Relaxed structures: Cmcm ZrGe2(010) on Fm-3m LiF(100)

5 cells of ZrGe2(010) on 9 of LiF(100), with [201] along [011]; the film is strained by +0.0% and −1.2% in the plane and +0.6% along its normal. The learned potential PET-MAD placed the film on the substrate, for up to three pairs of terminations. DFT then relaxed up to 6 Å on each side of the interface, with the rest of the substrate held and the rest of the film rigid, and the same atoms of each slab alone.

The interface (81 F, 40 Ge, 81 Li and 20 Zr atoms), relaxed in r2SCAN+rVV10:
222
Lattice="8.4139 0 0 0 8.4139 0 0 0 44.8" pbc="T T F"
F 1.407 1.402 6.582
F 4.212 1.402 6.582
F 7.016 1.402 6.582
F 1.407 4.207 6.582
F 4.212 4.207 6.582
F 7.016 4.207 6.582
F 1.407 7.011 6.582
F 4.212 7.011 6.582
F 7.016 7.011 6.582
Li 0.002 2.803 6.665
Li 2.806 2.803 6.665
Li 5.611 2.803 6.665
Li 0.002 5.607 6.665
Li 2.806 5.607 6.665
Li 5.611 5.607 6.665
Li 0.002 8.412 6.665
Li 2.806 8.412 6.665
Li 5.611 8.412 6.665
F 0.003 -0.001 8.609
F 2.807 -0.001 8.609
F 5.612 -0.001 8.609
Li 1.407 1.404 8.598
Li 4.211 1.404 8.598
Li 7.016 1.404 8.598
F 0.003 2.804 8.609
F 2.807 2.804 8.609
F 5.612 2.804 8.609
Li 1.407 4.209 8.598
Li 4.211 4.209 8.598
Li 7.016 4.209 8.598
F 0.003 5.609 8.609
F 2.807 5.609 8.609
F 5.612 5.609 8.609
Li 1.407 7.013 8.598
Li 4.211 7.013 8.598
Li 7.016 7.013 8.598
Li 0 0 10.598
Li 2.805 0 10.598
Li 5.609 0 10.598
F 1.402 1.402 10.598
F 4.207 1.402 10.598
F 7.012 1.402 10.598
Li 0 2.805 10.598
Li 2.805 2.805 10.598
Li 5.609 2.805 10.598
F 1.402 4.207 10.598
F 4.207 4.207 10.598
F 7.012 4.207 10.598
Li 0 5.609 10.598
Li 2.805 5.609 10.598
Li 5.609 5.609 10.598
F 1.402 7.012 10.598
F 4.207 7.012 10.598
F 7.012 7.012 10.598
F 0 0 12.581
F 2.805 0 12.581
F 5.609 0 12.581
Li 1.402 1.402 12.581
Li 4.207 1.402 12.581
Li 7.012 1.402 12.581
F 0 2.805 12.581
F 2.805 2.805 12.581
F 5.609 2.805 12.581
Li 1.402 4.207 12.581
Li 4.207 4.207 12.581
Li 7.012 4.207 12.581
F 0 5.609 12.581
F 2.805 5.609 12.581
F 5.609 5.609 12.581
Li 1.402 7.012 12.581
Li 4.207 7.012 12.581
Li 7.012 7.012 12.581
Li 0 0 14.564
Li 2.805 0 14.564
Li 5.609 0 14.564
F 1.402 1.402 14.564
F 4.207 1.402 14.564
F 7.012 1.402 14.564
Li 0 2.805 14.564
Li 2.805 2.805 14.564
Li 5.609 2.805 14.564
F 1.402 4.207 14.564
F 4.207 4.207 14.564
F 7.012 4.207 14.564
Li 0 5.609 14.564
Li 2.805 5.609 14.564
Li 5.609 5.609 14.564
F 1.402 7.012 14.564
F 4.207 7.012 14.564
F 7.012 7.012 14.564
F 0 0 16.548
F 2.805 0 16.548
F 5.609 0 16.548
Li 1.402 1.402 16.548
Li 4.207 1.402 16.548
Li 7.012 1.402 16.548
F 0 2.805 16.548
F 2.805 2.805 16.548
F 5.609 2.805 16.548
Li 1.402 4.207 16.548
Li 4.207 4.207 16.548
Li 7.012 4.207 16.548
F 0 5.609 16.548
F 2.805 5.609 16.548
F 5.609 5.609 16.548
Li 1.402 7.012 16.548
Li 4.207 7.012 16.548
Li 7.012 7.012 16.548
F 1.406 1.401 18.541
F 4.206 1.402 18.525
F 7.009 1.401 18.539
Li 0.006 2.807 18.545
Li 2.8 2.81 18.54
Li 5.617 2.808 18.539
F 1.41 4.208 18.547
F 4.206 4.203 18.541
F 7.014 4.2 18.546
Li 2.801 5.614 18.546
Li 5.613 5.603 18.546
F 1.401 7.018 18.546
F 4.207 7.015 18.542
F 7.005 7.01 18.546
Li 2.797 8.409 18.54
Li 5.613 8.406 18.539
Li 8.409 8.41 18.545
Li 0 5.609 18.559
Li 1.425 1.401 20.531
Li 4.206 1.402 20.457
Li 6.988 1.4 20.522
F 0.025 2.814 20.517
F 5.593 2.775 20.546
Li 4.211 4.182 20.523
F 2.792 5.629 20.519
F 5.622 5.588 20.517
Li 4.204 7.033 20.526
F 8.393 8.401 20.516
F 2.82 0.027 20.553
F 5.582 0.018 20.553
F 2.827 2.783 20.555
Li 1.416 4.23 20.566
Li 7.033 4.195 20.567
F 0.002 5.608 20.56
Li 1.382 7.022 20.568
Li 6.999 6.986 20.565
Li 8.356 0.032 22.435
F 7.01 1.401 22.447
Li 0.052 2.764 22.432
F 4.21 4.197 22.434
Li 5.568 5.557 22.449
Li 2.849 5.657 22.447
F 4.207 7.018 22.448
F 1.398 1.398 22.469
Li 2.788 2.84 22.608
Li 5.65 2.815 22.616
F 7.082 4.141 22.577
F 1.47 4.264 22.598
F 6.947 6.953 22.582
F 1.338 7.074 22.586
Li 2.768 8.398 22.622
Li 5.622 8.38 22.597
Li -0.001 5.61 22.653
F 4.199 1.404 23.034
Zr 4.213 1.43 25.411
Ge 5.043 3.973 25.371
Ge 6.749 0.588 25.511
Ge 3.364 7.306 25.455
Ge 1.669 2.262 25.645
Zr 7.546 3.115 25.638
Zr 0.852 8.151 25.637
Zr 2.532 4.771 25.663
Zr 5.879 6.495 25.65
Ge 8.409 5.632 26.058
Ge 5.876 2.278 27.645
Ge 2.535 0.57 27.668
Ge 4.208 5.625 27.678
Ge 0.855 3.906 27.819
Ge 7.548 7.371 27.795
Zr 8.411 1.427 28.578
Zr 3.372 3.084 28.56
Zr 6.745 4.801 28.578
Zr 1.663 6.467 28.575
Zr 5.032 8.176 28.56
Ge 6.728 0.585 30.726
Ge 4.202 1.424 30.729
Ge 1.68 2.268 30.726
Ge 7.568 3.107 30.729
Ge 5.046 3.951 30.726
Ge 2.519 4.79 30.729
Ge 8.411 5.633 30.726
Ge 5.885 6.473 30.729
Ge 3.363 7.316 30.726
Ge 0.837 8.155 30.729
Zr 2.52 0.585 32.919
Zr 5.886 2.268 32.919
Zr 0.837 3.951 32.919
Zr 4.203 5.634 32.919
Zr 7.568 7.316 32.919
Ge 8.409 1.425 33.661
Ge 3.361 3.108 33.661
Ge 6.727 4.79 33.661
Ge 1.678 6.473 33.661
Ge 5.044 8.156 33.661
Ge 4.202 1.423 35.503
Ge 7.568 3.106 35.503
Ge 2.519 4.789 35.503
Ge 5.885 6.472 35.503
Ge 0.837 8.155 35.503
Zr 6.727 0.582 36.024
Zr 1.679 2.265 36.024
Zr 5.044 3.947 36.024
Zr 8.41 5.63 36.024
Zr 3.362 7.313 36.024
Ge 2.52 0.59 38.333
Ge 8.41 1.427 38.323
Ge 5.886 2.272 38.333
Ge 3.361 3.109 38.323
Ge 0.837 3.955 38.333
Ge 6.727 4.792 38.323
Ge 4.203 5.638 38.333
Ge 1.678 6.475 38.323
Ge 7.569 7.321 38.333
Ge 5.044 8.158 38.323

The strained slab of Cmcm ZrGe2(010) alone (40 Ge and 20 Zr atoms), relaxed in r2SCAN+rVV10:
60
Lattice="8.4139 0 0 0 8.4139 0 0 0 25.92" pbc="T T F"
Ge 6.751 0.568 6.569
Zr 4.227 1.409 6.617
Ge 1.703 2.25 6.57
Zr 7.592 3.092 6.617
Ge 5.068 3.933 6.57
Zr 2.544 4.775 6.617
Ge 0.02 5.616 6.571
Zr 5.909 6.458 6.617
Ge 3.385 7.299 6.57
Zr 0.861 8.14 6.617
Ge 2.542 0.571 8.707
Ge 5.908 2.253 8.707
Ge 0.859 3.936 8.708
Ge 4.225 5.619 8.707
Ge 7.59 7.302 8.707
Zr 0.018 1.412 9.539
Zr 3.384 3.095 9.539
Zr 6.749 4.778 9.539
Zr 1.701 6.46 9.539
Zr 5.066 8.143 9.539
Ge 6.749 0.572 11.703
Ge 4.223 1.411 11.706
Ge 1.701 2.254 11.703
Ge 7.589 3.094 11.706
Ge 5.067 3.937 11.703
Ge 2.54 4.776 11.706
Ge 0.018 5.62 11.703
Ge 5.906 6.459 11.706
Ge 3.384 7.303 11.703
Ge 0.858 8.142 11.706
Zr 2.541 0.572 13.897
Zr 5.907 2.254 13.897
Zr 0.858 3.937 13.897
Zr 4.224 5.62 13.897
Zr 7.589 7.303 13.897
Ge 0.017 1.411 14.638
Ge 3.382 3.094 14.638
Ge 6.748 4.777 14.638
Ge 1.699 6.46 14.638
Ge 5.065 8.143 14.638
Ge 4.223 1.41 16.48
Ge 7.589 3.093 16.48
Ge 2.54 4.775 16.48
Ge 5.906 6.458 16.48
Ge 0.858 8.141 16.48
Zr 6.748 0.568 17.002
Zr 1.7 2.251 17.002
Zr 5.065 3.934 17.002
Zr 0.017 5.617 17.002
Zr 3.383 7.299 17.002
Ge 2.541 0.576 19.311
Ge 0.017 1.413 19.3
Ge 5.907 2.259 19.311
Ge 3.382 3.096 19.3
Ge 0.858 3.942 19.311
Ge 6.748 4.779 19.3
Ge 4.224 5.624 19.311
Ge 1.699 6.461 19.3
Ge 7.59 7.307 19.311
Ge 5.065 8.144 19.3

The interface (81 F, 40 Ge, 81 Li and 20 Zr atoms), relaxed in r2SCAN+rVV10:
222
Lattice="8.4139 0 0 0 8.4139 0 0 0 46.08" pbc="T T F"
F 1.407 1.402 7.006
F 4.212 1.402 7.006
F 7.016 1.402 7.006
F 1.407 4.207 7.006
F 4.212 4.207 7.006
F 7.016 4.207 7.006
F 1.407 7.011 7.006
F 4.212 7.011 7.006
F 7.016 7.011 7.006
Li 0.002 2.803 7.089
Li 2.806 2.803 7.089
Li 5.611 2.803 7.089
Li 0.002 5.607 7.089
Li 2.806 5.607 7.089
Li 5.611 5.607 7.089
Li 0.002 8.412 7.089
Li 2.806 8.412 7.089
Li 5.611 8.412 7.089
F 0.003 -0.001 9.033
F 2.807 -0.001 9.033
F 5.612 -0.001 9.033
Li 1.407 1.404 9.022
Li 4.211 1.404 9.022
Li 7.016 1.404 9.022
F 0.003 2.804 9.033
F 2.807 2.804 9.033
F 5.612 2.804 9.033
Li 1.407 4.209 9.022
Li 4.211 4.209 9.022
Li 7.016 4.209 9.022
F 0.003 5.609 9.033
F 2.807 5.609 9.033
F 5.612 5.609 9.033
Li 1.407 7.013 9.022
Li 4.211 7.013 9.022
Li 7.016 7.013 9.022
Li 0 0 11.022
Li 2.805 0 11.022
Li 5.609 0 11.022
F 1.402 1.402 11.022
F 4.207 1.402 11.022
F 7.012 1.402 11.022
Li 0 2.805 11.022
Li 2.805 2.805 11.022
Li 5.609 2.805 11.022
F 1.402 4.207 11.022
F 4.207 4.207 11.022
F 7.012 4.207 11.022
Li 0 5.609 11.022
Li 2.805 5.609 11.022
Li 5.609 5.609 11.022
F 1.402 7.012 11.022
F 4.207 7.012 11.022
F 7.012 7.012 11.022
F 0 0 13.005
F 2.805 0 13.005
F 5.609 0 13.005
Li 1.402 1.402 13.005
Li 4.207 1.402 13.005
Li 7.012 1.402 13.005
F 0 2.805 13.005
F 2.805 2.805 13.005
F 5.609 2.805 13.005
Li 1.402 4.207 13.005
Li 4.207 4.207 13.005
Li 7.012 4.207 13.005
F 0 5.609 13.005
F 2.805 5.609 13.005
F 5.609 5.609 13.005
Li 1.402 7.012 13.005
Li 4.207 7.012 13.005
Li 7.012 7.012 13.005
Li 0 0 14.988
Li 2.805 0 14.988
Li 5.609 0 14.988
F 1.402 1.402 14.988
F 4.207 1.402 14.988
F 7.012 1.402 14.988
Li 0 2.805 14.988
Li 2.805 2.805 14.988
Li 5.609 2.805 14.988
F 1.402 4.207 14.988
F 4.207 4.207 14.988
F 7.012 4.207 14.988
Li 0 5.609 14.988
Li 2.805 5.609 14.988
Li 5.609 5.609 14.988
F 1.402 7.012 14.988
F 4.207 7.012 14.988
F 7.012 7.012 14.988
F 0 0 16.972
F 2.805 0 16.972
F 5.609 0 16.972
Li 1.402 1.402 16.972
Li 4.207 1.402 16.972
Li 7.012 1.402 16.972
F 0 2.805 16.972
F 2.805 2.805 16.972
F 5.609 2.805 16.972
Li 1.402 4.207 16.972
Li 4.207 4.207 16.972
Li 7.012 4.207 16.972
F 0 5.609 16.972
F 2.805 5.609 16.972
F 5.609 5.609 16.972
Li 1.402 7.012 16.972
Li 4.207 7.012 16.972
Li 7.012 7.012 16.972
Li 0.001 0 18.961
F 1.403 1.4 18.961
F 4.207 1.4 18.961
F 7.014 1.402 18.96
Li 0.001 2.804 18.962
Li 2.802 2.803 18.963
Li 5.609 2.805 18.961
F 1.401 4.207 18.962
F 4.205 4.207 18.961
F 7.012 4.209 18.96
Li 2.804 5.606 18.962
Li 5.609 5.61 18.962
Li 8.413 5.608 18.961
F 1.403 7.01 18.964
F 4.207 7.01 18.961
F 7.014 7.011 18.962
Li 2.807 8.412 18.962
Li 5.611 8.412 18.963
F 0.001 2.807 20.946
F 2.8 2.8 20.945
F 5.609 2.806 20.94
F 5.609 5.612 20.946
Li 1.403 7.005 20.949
F 2.808 8.405 20.949
F 5.615 8.412 20.945
Li 1.404 1.394 20.96
Li 4.208 1.396 20.952
Li 7.019 1.403 20.953
Li 1.395 4.207 20.962
Li 4.2 4.207 20.954
Li 7.011 4.215 20.954
F 2.8 5.604 20.952
F 8.413 5.611 20.954
Li 4.207 7.005 20.961
Li 7.02 7.014 20.961
F 0.006 8.412 20.95
Li 0.021 0.003 22.926
Li 5.631 0.003 22.896
F 4.217 1.393 22.935
F 7.021 1.416 22.939
Li 2.791 2.784 22.896
Li 5.601 2.811 22.878
Li 8.409 2.813 22.905
F 4.192 4.197 22.94
F 6.996 4.22 22.946
Li 2.795 5.588 22.924
Li 5.601 5.62 22.907
Li 8.405 5.618 22.94
Li 2.823 8.392 22.914
F 1.415 1.391 22.957
F 1.383 4.201 22.974
F 1.41 7 22.962
F 4.213 6.997 22.957
F 7.022 7.027 22.976
Ge 8.236 1.695 26.047
Ge 6.562 5.045 26.033
Ge 1.515 6.755 25.966
Ge 4.869 0.024 26.062
Ge 3.211 3.384 26.065
Zr 2.346 0.864 26.64
Zr 0.681 4.222 26.625
Zr 4.041 5.91 26.634
Zr 7.396 7.579 26.626
Zr 5.723 2.534 26.661
Ge 0.666 0.012 28.816
Ge 6.561 0.848 28.819
Ge 4.033 1.698 28.828
Ge 1.513 2.542 28.816
Ge 7.41 3.379 28.823
Ge 4.88 4.225 28.82
Ge 2.356 5.066 28.817
Ge 8.246 5.903 28.806
Ge 5.72 6.744 28.82
Ge 3.193 7.589 28.812
Zr 4.879 0.015 30.999
Zr 8.244 1.697 30.999
Zr 3.196 3.38 30.999
Zr 6.561 5.063 30.999
Zr 1.513 6.746 30.999
Ge 2.354 0.854 31.741
Ge 5.72 2.537 31.741
Ge 0.671 4.22 31.741
Ge 4.037 5.903 31.741
Ge 7.403 7.585 31.741
Ge 6.564 0.856 33.489
Ge 1.516 2.539 33.489
Ge 4.881 4.222 33.489
Ge 8.247 5.905 33.489
Ge 3.198 7.587 33.489
Zr 0.674 0.015 34.23
Zr 4.04 1.698 34.23
Zr 7.405 3.38 34.23
Zr 2.357 5.063 34.23
Zr 5.723 6.746 34.23
Ge 4.881 0.014 36.429
Ge 2.356 0.859 36.428
Ge 8.246 1.697 36.429
Ge 5.722 2.542 36.428
Ge 3.198 3.38 36.429
Ge 0.673 4.225 36.428
Ge 6.564 5.063 36.429
Ge 4.039 5.908 36.428
Ge 1.515 6.746 36.429
Ge 7.405 7.59 36.428
Zr 6.56 0.858 38.592
Zr 1.511 2.541 38.592
Zr 4.877 4.223 38.592
Zr 8.242 5.906 38.592
Zr 3.194 7.589 38.592
Ge 0.673 0.016 39.312
Ge 4.039 1.699 39.312
Ge 7.404 3.382 39.312
Ge 2.356 5.065 39.312
Ge 5.721 6.748 39.312

The strained slab of Cmcm ZrGe2(010) alone (40 Ge and 20 Zr atoms), relaxed in r2SCAN+rVV10:
60
Lattice="8.4139 0 0 0 8.4139 0 0 0 26.88" pbc="T T F"
Ge 8.252 1.669 6.911
Ge 3.205 3.35 6.915
Ge 6.57 5.036 6.915
Ge 1.523 6.717 6.91
Ge 4.888 8.4 6.916
Zr 2.363 0.827 7.53
Zr 5.731 2.511 7.531
Zr 0.68 4.193 7.529
Zr 4.044 5.875 7.531
Zr 7.412 7.559 7.53
Ge 6.571 0.828 9.705
Ge 4.046 1.669 9.71
Ge 1.522 2.511 9.705
Ge 7.412 3.352 9.709
Ge 4.888 4.194 9.704
Ge 2.365 5.035 9.709
Ge 8.254 5.876 9.704
Ge 5.731 6.719 9.71
Ge 3.206 7.559 9.705
Ge 0.682 8.4 9.71
Zr 8.253 1.669 11.89
Zr 3.205 3.352 11.89
Zr 6.571 5.035 11.89
Zr 1.522 6.718 11.89
Zr 4.888 8.4 11.89
Ge 2.363 0.826 12.631
Ge 5.729 2.509 12.631
Ge 0.681 4.192 12.631
Ge 4.046 5.874 12.631
Ge 7.412 7.557 12.631
Ge 6.573 0.828 14.379
Ge 1.525 2.511 14.379
Ge 4.89 4.194 14.379
Ge 8.256 5.876 14.379
Ge 3.208 7.559 14.379
Zr 4.049 1.669 15.12
Zr 7.415 3.352 15.12
Zr 2.366 5.035 15.12
Zr 5.732 6.718 15.12
Zr 0.683 8.401 15.12
Ge 2.365 0.831 17.319
Ge 8.256 1.669 17.32
Ge 5.731 2.514 17.319
Ge 3.207 3.352 17.32
Ge 0.683 4.197 17.319
Ge 6.573 5.035 17.32
Ge 4.048 5.88 17.319
Ge 1.524 6.717 17.32
Ge 7.414 7.562 17.319
Ge 4.89 8.4 17.32
Zr 6.569 0.83 19.483
Zr 1.521 2.512 19.483
Zr 4.886 4.195 19.483
Zr 8.252 5.878 19.483
Zr 3.203 7.561 19.483
Ge 4.048 1.671 20.202
Ge 7.413 3.354 20.202
Ge 2.365 5.037 20.202
Ge 5.731 6.719 20.202
Ge 0.682 8.402 20.202

The interface (81 F, 40 Ge, 81 Li and 20 Zr atoms), relaxed in r2SCAN+rVV10:
222
Lattice="8.4139 0 0 0 8.4139 0 0 0 44.8" pbc="T T F"
F 1.407 1.402 6.523
F 4.212 1.402 6.523
F 7.016 1.402 6.523
F 1.407 4.207 6.523
F 4.212 4.207 6.523
F 7.016 4.207 6.523
F 1.407 7.011 6.523
F 4.212 7.011 6.523
F 7.016 7.011 6.523
Li 0.002 2.803 6.605
Li 2.806 2.803 6.605
Li 5.611 2.803 6.605
Li 0.002 5.607 6.605
Li 2.806 5.607 6.605
Li 5.611 5.607 6.605
Li 0.002 8.412 6.605
Li 2.806 8.412 6.605
Li 5.611 8.412 6.605
F 0.003 -0.001 8.549
F 2.807 -0.001 8.549
F 5.612 -0.001 8.549
Li 1.407 1.404 8.539
Li 4.211 1.404 8.539
Li 7.016 1.404 8.539
F 0.003 2.804 8.549
F 2.807 2.804 8.549
F 5.612 2.804 8.549
Li 1.407 4.209 8.539
Li 4.211 4.209 8.539
Li 7.016 4.209 8.539
F 0.003 5.609 8.549
F 2.807 5.609 8.549
F 5.612 5.609 8.549
Li 1.407 7.013 8.539
Li 4.211 7.013 8.539
Li 7.016 7.013 8.539
Li 0 0 10.538
Li 2.805 0 10.538
Li 5.609 0 10.538
F 1.402 1.402 10.538
F 4.207 1.402 10.538
F 7.012 1.402 10.538
Li 0 2.805 10.538
Li 2.805 2.805 10.538
Li 5.609 2.805 10.538
F 1.402 4.207 10.538
F 4.207 4.207 10.538
F 7.012 4.207 10.538
Li 0 5.609 10.538
Li 2.805 5.609 10.538
Li 5.609 5.609 10.538
F 1.402 7.012 10.538
F 4.207 7.012 10.538
F 7.012 7.012 10.538
F 0 0 12.521
F 2.805 0 12.521
F 5.609 0 12.521
Li 1.402 1.402 12.521
Li 4.207 1.402 12.521
Li 7.012 1.402 12.521
F 0 2.805 12.521
F 2.805 2.805 12.521
F 5.609 2.805 12.521
Li 1.402 4.207 12.521
Li 4.207 4.207 12.521
Li 7.012 4.207 12.521
F 0 5.609 12.521
F 2.805 5.609 12.521
F 5.609 5.609 12.521
Li 1.402 7.012 12.521
Li 4.207 7.012 12.521
Li 7.012 7.012 12.521
Li 0 0 14.505
Li 2.805 0 14.505
Li 5.609 0 14.505
F 1.402 1.402 14.505
F 4.207 1.402 14.505
F 7.012 1.402 14.505
Li 0 2.805 14.505
Li 2.805 2.805 14.505
Li 5.609 2.805 14.505
F 1.402 4.207 14.505
F 4.207 4.207 14.505
F 7.012 4.207 14.505
Li 0 5.609 14.505
Li 2.805 5.609 14.505
Li 5.609 5.609 14.505
F 1.402 7.012 14.505
F 4.207 7.012 14.505
F 7.012 7.012 14.505
F 0 0 16.488
F 2.805 0 16.488
F 5.609 0 16.488
Li 1.402 1.402 16.488
Li 4.207 1.402 16.488
Li 7.012 1.402 16.488
F 0 2.805 16.488
F 2.805 2.805 16.488
F 5.609 2.805 16.488
Li 1.402 4.207 16.488
Li 4.207 4.207 16.488
Li 7.012 4.207 16.488
F 0 5.609 16.488
F 2.805 5.609 16.488
F 5.609 5.609 16.488
Li 1.402 7.012 16.488
Li 4.207 7.012 16.488
Li 7.012 7.012 16.488
Li 2.806 0 18.475
F 1.403 1.401 18.472
F 4.206 1.401 18.473
F 7.011 1.401 18.472
Li 0.001 2.803 18.475
Li 2.804 2.803 18.477
Li 5.608 2.803 18.474
F 1.403 4.205 18.473
F 4.206 4.205 18.472
F 7.012 4.204 18.472
Li 0.001 5.607 18.475
Li 2.805 5.607 18.475
Li 5.609 5.607 18.475
F 1.404 7.01 18.472
F 4.206 7.01 18.472
F 7.012 7.01 18.471
Li 0.001 8.413 18.474
Li 5.608 8.412 18.475
F 2.807 0.001 20.457
Li 1.404 1.4 20.472
Li 4.206 1.401 20.474
Li 7.01 1.398 20.464
F 0.003 2.8 20.456
F 2.803 2.801 20.464
F 5.607 2.802 20.454
Li 1.404 4.203 20.473
Li 4.204 4.202 20.47
Li 7.012 4.201 20.465
F 0.001 5.603 20.452
F 2.808 5.604 20.455
F 5.608 5.606 20.453
Li 1.406 7.007 20.463
Li 4.205 7.011 20.469
Li 7.013 7.009 20.466
F 0.002 8.411 20.45
F 5.606 8.409 20.454
Li 2.81 0.001 22.421
F 7.006 1.386 22.436
Li 0.004 2.803 22.413
Li 2.805 2.803 22.438
Li 5.605 2.802 22.414
F 7.012 4.198 22.449
Li 2.81 5.601 22.418
Li 5.61 5.601 22.398
Li 8.412 5.599 22.41
F 1.412 7.005 22.431
Li 5.608 8.407 22.419
Li 8.412 8.408 22.403
F 1.399 1.395 22.477
F 4.208 1.401 22.472
F 1.4 4.205 22.472
F 4.206 4.204 22.461
F 4.207 7.013 22.466
F 7.018 7.005 22.452
Ge 7.398 2.309 25.415
Ge 5.666 5.766 25.388
Ge 0.749 7.22 25.457
Ge 4.024 0.696 26.049
Ge 1.574 1.485 26.01
Ge 4.882 3.142 26.049
Ge 2.411 3.907 25.99
Ge 3.185 6.49 26.02
Ge 6.563 8.164 26.005
Ge 8.214 4.868 26.058
Zr 8.252 0.622 28.118
Zr 6.574 3.97 28.164
Zr 1.535 5.653 28.206
Zr 4.87 7.351 28.195
Zr 3.209 2.302 28.309
Ge 7.41 6.509 28.739
Ge 5.745 1.452 28.809
Ge 0.669 3.133 28.794
Ge 4.063 4.829 28.787
Ge 2.346 8.182 28.793
Ge 1.524 1.455 30.589
Ge 4.889 3.138 30.589
Ge 8.255 4.821 30.589
Ge 3.207 6.504 30.589
Ge 6.572 8.187 30.589
Zr 4.048 0.614 31.331
Zr 7.414 2.297 31.331
Zr 2.365 3.98 31.331
Zr 5.731 5.662 31.331
Zr 0.682 7.345 31.331
Ge 8.252 0.611 33.522
Ge 5.73 1.455 33.519
Ge 3.204 2.294 33.522
Ge 0.681 3.138 33.519
Ge 6.569 3.977 33.522
Ge 4.047 4.821 33.519
Ge 1.521 5.66 33.522
Ge 7.413 6.503 33.519
Ge 4.886 7.343 33.522
Ge 2.364 8.186 33.519
Zr 1.521 1.456 35.687
Zr 4.887 3.139 35.687
Zr 8.252 4.822 35.687
Zr 3.204 6.504 35.687
Zr 6.57 8.187 35.687
Ge 4.046 0.614 36.494
Ge 7.411 2.296 36.494
Ge 2.363 3.979 36.494
Ge 5.729 5.662 36.494
Ge 0.68 7.345 36.494
Zr 5.73 1.453 38.532
Zr 0.682 3.136 38.532
Zr 4.047 4.819 38.532
Zr 7.413 6.501 38.532
Zr 2.364 8.184 38.532
Ge 8.255 0.611 38.616
Ge 3.207 2.294 38.616
Ge 6.572 3.977 38.616
Ge 1.524 5.66 38.616
Ge 4.889 7.342 38.616

The strained slab of Cmcm ZrGe2(010) alone (40 Ge and 20 Zr atoms), relaxed in r2SCAN+rVV10:
60
Lattice="8.4139 0 0 0 8.4139 0 0 0 25.92" pbc="T T F"
Ge 4.04 0.577 6.314
Ge 7.406 2.26 6.314
Ge 2.357 3.943 6.314
Ge 5.723 5.626 6.314
Ge 0.674 7.309 6.314
Ge 1.517 1.418 6.781
Ge 4.882 3.101 6.781
Ge 8.248 4.784 6.781
Ge 3.199 6.467 6.781
Ge 6.565 8.149 6.781
Zr 8.247 0.578 8.908
Zr 3.198 2.26 8.908
Zr 6.564 3.943 8.908
Zr 1.516 5.626 8.908
Zr 4.881 7.309 8.908
Ge 5.723 1.419 9.472
Ge 0.674 3.102 9.472
Ge 4.04 4.784 9.472
Ge 7.405 6.467 9.472
Ge 2.357 8.15 9.472
Ge 1.516 1.419 11.283
Ge 4.881 3.102 11.283
Ge 8.247 4.784 11.283
Ge 3.199 6.467 11.283
Ge 6.564 8.15 11.283
Zr 4.04 0.577 12.024
Zr 7.405 2.26 12.024
Zr 2.357 3.943 12.024
Zr 5.723 5.626 12.024
Zr 0.674 7.308 12.024
Ge 8.244 0.575 14.216
Ge 5.722 1.418 14.213
Ge 3.196 2.257 14.216
Ge 0.673 3.101 14.213
Ge 6.561 3.94 14.216
Ge 4.039 4.784 14.213
Ge 1.513 5.623 14.216
Ge 7.404 6.467 14.213
Ge 4.878 7.306 14.216
Ge 2.356 8.149 14.213
Zr 1.513 1.419 16.381
Zr 4.879 3.102 16.381
Zr 8.244 4.785 16.381
Zr 3.196 6.468 16.381
Zr 6.561 8.15 16.381
Ge 4.038 0.577 17.188
Ge 7.403 2.26 17.188
Ge 2.355 3.943 17.188
Ge 5.721 5.625 17.188
Ge 0.672 7.308 17.188
Zr 5.722 1.416 19.227
Zr 0.673 3.099 19.227
Zr 4.039 4.782 19.227
Zr 7.405 6.465 19.227
Zr 2.356 8.148 19.227
Ge 8.247 0.574 19.31
Ge 3.199 2.257 19.31
Ge 6.564 3.94 19.31
Ge 1.516 5.623 19.31
Ge 4.881 7.306 19.31
